Relaxed point defects in Ba2Sb7I (P213)

Each is one defect in a periodic cell, named by the atoms that it adds and removes. Nearby atoms may have rearranged, and its site needn't be the most stable one. Unless it was free, the lattice is the bulk crystal's, which may come from another functional.

One interstitial H atom (Ba16HI8Sb56, charge +1), loosely relaxed in r2SCAN:
81
Lattice="11.4928 11.4928 0 11.4928 0 -11.4928 0 11.4928 -11.4928" pbc="T T T"
Ba 12.545 12.52 -21.968
Sb 10.732 10.122 -19.944
Ba 15.653 15.511 -18.959
Sb 14.197 12.289 -18.678
Ba 21.951 18.296 -18.267
Sb 18.647 19.998 -18.002
Sb 11.863 11.179 -17.626
Sb 17.548 17.68 -16.888
Sb 12.862 8.857 -16.451
Ba 16.191 10.521 -16.22
Ba 16.208 21.963 -16.166
I 12.507 16.226 -16.055
Sb 19.854 16.477 -15.879
Sb 8.586 9.481 -15.821
Ba 9.825 13.265 -15.608
Sb 15.896 14.341 -15.172
Sb 16.399 18.652 -14.533
Sb 9.406 7.077 -14.387
Sb 13.531 12.849 -14.359
Sb 6.546 12.901 -14.238
Sb 18.009 12.852 -14.131
Sb 7.068 8.575 -13.503
Ba 13.075 7.418 -13.252
Ba 13.11 18.956 -13.114
Sb 3.085 10.701 -12.904
Sb 14.503 10.684 -12.903
Sb 14.406 15.21 -12.84
Ba 6.683 16.291 -12.562
Ba 18.246 16.204 -12.503
I 10.416 10.189 -12.418
Sb 10.105 3.05 -12.276
Sb 9.865 14.607 -12.332
Sb 5.429 11.841 -11.903
Sb 16.827 11.799 -11.831
Sb 11.097 16.831 -11.161
Sb 11.168 5.35 -11.093
Ba 12.372 12.69 -10.768
Sb 4.373 14.145 -10.726
Sb 15.802 14.128 -10.686
I 4.704 6.72 -10.29
I 16.212 6.713 -10.194
Sb 8.651 2.036 -10.136
Sb 8.83 6.52 -10.116
Sb 8.569 13.549 -10.099
Sb 8.799 18.028 -10.119
Ba 7.491 9.774 -9.84
Ba 19.017 9.824 -9.828
Sb 1.38 8.645 -9.44
Sb 12.959 8.66 -9.431
Sb 12.291 4.322 -8.752
Sb 12.28 15.863 -8.821
Sb 7.787 4.4 -8.653
Sb 3.743 10.119 -8.575
Sb 7.793 15.927 -8.608
Sb 15.338 9.993 -8.461
Sb 10.802 10.223 -8.528
Sb 10.113 2.895 -7.772
Sb 10.139 14.409 -7.795
Ba 4.15 4.119 -7.502
Sb 13.855 12.23 -7.539
Sb 2.829 7.794 -7.071
Sb 14.262 7.708 -7.024
I 6.634 1.171 -6.893
Ba 10.453 6.822 -6.788
I 6.827 12.749 -6.672
Sb 7.161 8.542 -6.516
H 14.977 12.78 -6.275
Sb 11.769 11.064 -6.025
Sb 6.085 6.209 -5.41
Sb 12.892 8.808 -4.873
I 1.004 4.714 -4.597
Sb 8.384 5 -4.396
Sb 8.601 9.497 -4.334
Ba 9.744 13.257 -4.079
Sb 4.382 2.864 -3.719
Sb 4.92 7.236 -3.08
Sb 9.429 7.098 -2.9
Sb 2.029 1.359 -2.823
Sb 7.094 8.604 -2.01
Sb 2.912 3.708 -1.353
I 10.492 10.28 -1.027

One interstitial H atom (Ba16HI8Sb56, charge -1), loosely relaxed in r2SCAN:
81
Lattice="11.4928 11.4928 0 11.4928 0 -11.4928 0 11.4928 -11.4928" pbc="T T T"
Ba 12.584 12.554 -22.12
Sb 10.711 10.188 -19.992
Ba 15.579 15.531 -18.867
Sb 14.134 12.288 -18.727
Ba 21.942 18.308 -18.313
Sb 18.611 19.989 -18.008
Sb 11.807 11.206 -17.631
Sb 17.609 17.624 -16.896
Sb 12.805 8.884 -16.435
Ba 16.162 10.53 -16.263
I 12.614 16.272 -16.077
Ba 16.095 21.975 -16.15
Sb 19.934 16.459 -15.895
Sb 8.557 9.471 -15.844
Ba 9.589 13.166 -15.608
Sb 15.898 14.325 -15.181
Sb 16.414 18.644 -14.596
Sb 9.408 7.103 -14.388
Sb 13.519 12.855 -14.32
Sb 18.05 12.849 -14.203
Sb 6.356 12.986 -14.161
Sb 7.045 8.576 -13.513
Ba 13.085 7.438 -13.236
Ba 13.176 18.834 -13.209
Sb 14.544 10.68 -12.915
Sb 3.129 10.518 -12.843
Sb 14.435 15.17 -12.81
H 15.23 5.505 -12.527
I 10.412 10.297 -12.477
Ba 18.232 16.207 -12.538
Ba 6.643 16.295 -12.533
Sb 10.065 14.508 -12.303
Sb 10.008 3.06 -12.207
Sb 16.897 11.78 -11.884
Sb 5.333 11.902 -11.799
Sb 11.19 16.793 -11.153
Sb 11.08 5.395 -11.118
Sb 15.892 14.096 -10.693
Sb 4.366 14.255 -10.637
Ba 12.531 12.514 -10.469
I 4.538 6.611 -10.304
Sb 8.87 17.976 -10.179
Sb 8.741 6.555 -10.106
Sb 8.66 13.528 -10.114
Sb 8.598 2.042 -10.045
I 16.512 6.886 -10.018
Ba 18.958 9.689 -9.864
Ba 7.553 9.905 -9.846
Sb 12.928 8.639 -9.452
Sb 1.336 8.639 -9.441
Sb 12.279 4.362 -8.81
Sb 12.332 15.817 -8.798
Sb 7.822 15.89 -8.653
Sb 7.765 4.433 -8.597
Sb 3.694 10.09 -8.581
Sb 15.244 10.153 -8.517
Sb 10.781 10.103 -8.447
Sb 10.134 2.945 -7.754
Sb 10.166 14.4 -7.77
Ba 4.146 4.038 -7.453
Sb 14.176 12.314 -7.143
Sb 2.763 7.781 -7.041
Sb 14.338 7.798 -7.047
Ba 10.441 6.8 -6.796
I 6.727 12.714 -6.83
I 6.822 1.277 -6.611
Sb 7.163 8.547 -6.553
Sb 11.864 11.162 -6.082
Sb 6.108 6.203 -5.449
Sb 12.819 8.801 -4.94
I 0.893 4.709 -4.474
Sb 8.388 5.002 -4.368
Sb 8.617 9.515 -4.388
Ba 9.948 13.229 -3.957
Sb 4.075 2.823 -3.599
Sb 4.924 7.263 -3.151
Sb 9.427 7.127 -2.914
Sb 1.907 1.046 -2.834
Sb 7.078 8.639 -2.072
Sb 2.846 3.901 -1.24
I 10.337 10.352 -0.989

One interstitial H atom (Ba16HI8Sb56, atomic moments summing to 0.4 μB), loosely relaxed in r2SCAN:
81
Lattice="11.4928 11.4928 0 11.4928 0 -11.4928 0 11.4928 -11.4928" pbc="T T T"
Ba 12.51 12.554 -21.976
Sb 10.692 10.165 -19.963
Ba 15.588 15.541 -18.86
Sb 14.145 12.302 -18.687
Ba 21.939 18.307 -18.298
Sb 18.656 19.984 -18.019
Sb 11.818 11.195 -17.62
Sb 17.555 17.684 -16.875
Sb 12.829 8.874 -16.448
Ba 16.168 10.542 -16.244
Ba 16.173 21.942 -16.237
I 12.568 16.268 -16.075
Sb 19.866 16.484 -15.883
Sb 8.584 9.479 -15.844
Ba 9.68 13.21 -15.593
Sb 15.884 14.338 -15.18
Sb 16.399 18.694 -14.541
Sb 9.407 7.097 -14.389
Sb 13.515 12.874 -14.311
Sb 18.028 12.856 -14.196
Sb 6.401 12.98 -14.214
Sb 7.076 8.599 -13.505
Ba 13.008 7.53 -13.234
Ba 13.109 18.883 -13.201
Sb 14.538 10.699 -12.909
Sb 3.111 10.607 -12.812
Sb 14.427 15.195 -12.81
H 15.187 5.382 -12.648
I 10.462 10.256 -12.482
Ba 18.24 16.183 -12.51
Ba 6.707 16.254 -12.489
Sb 10.028 3.051 -12.26
Sb 10.058 14.499 -12.267
Sb 16.885 11.796 -11.875
Sb 5.417 11.903 -11.847
Sb 11.104 5.376 -11.147
Sb 11.175 16.8 -11.141
Sb 15.881 14.116 -10.695
Sb 4.419 14.206 -10.617
Ba 12.528 12.534 -10.466
I 4.596 6.653 -10.282
Sb 8.621 2.042 -10.085
Sb 8.777 6.549 -10.139
I 16.469 6.9 -10.106
Sb 8.644 13.523 -10.081
Sb 8.862 17.983 -10.145
Ba 18.926 9.685 -9.864
Ba 7.495 9.85 -9.808
Sb 1.324 8.651 -9.448
Sb 12.916 8.653 -9.444
Sb 12.295 4.375 -8.822
Sb 12.335 15.821 -8.795
Sb 7.792 4.431 -8.634
Sb 3.689 10.123 -8.579
Sb 7.812 15.899 -8.629
Sb 10.737 10.093 -8.475
Sb 15.227 10.177 -8.518
Sb 10.15 2.94 -7.778
Sb 10.167 14.417 -7.761
Ba 4.165 4.044 -7.48
Sb 2.778 7.799 -7.073
Sb 14.324 7.812 -7.05
Sb 14.155 12.321 -7.108
Ba 10.442 6.807 -6.779
I 6.757 12.709 -6.756
I 6.784 1.306 -6.658
Sb 7.147 8.513 -6.524
Sb 11.808 11.16 -6.128
Sb 6.076 6.188 -5.398
Sb 12.83 8.843 -4.946
I 0.88 4.708 -4.417
Sb 8.386 4.993 -4.383
Sb 8.608 9.492 -4.368
Ba 9.832 13.257 -4.048
Sb 4.111 2.822 -3.622
Sb 4.904 7.24 -3.086
Sb 13.466 12.448 -3.025
Sb 9.429 7.102 -2.911
Sb 7.087 8.611 -2.049
Sb 2.859 3.787 -1.217
I 10.458 10.261 -0.977
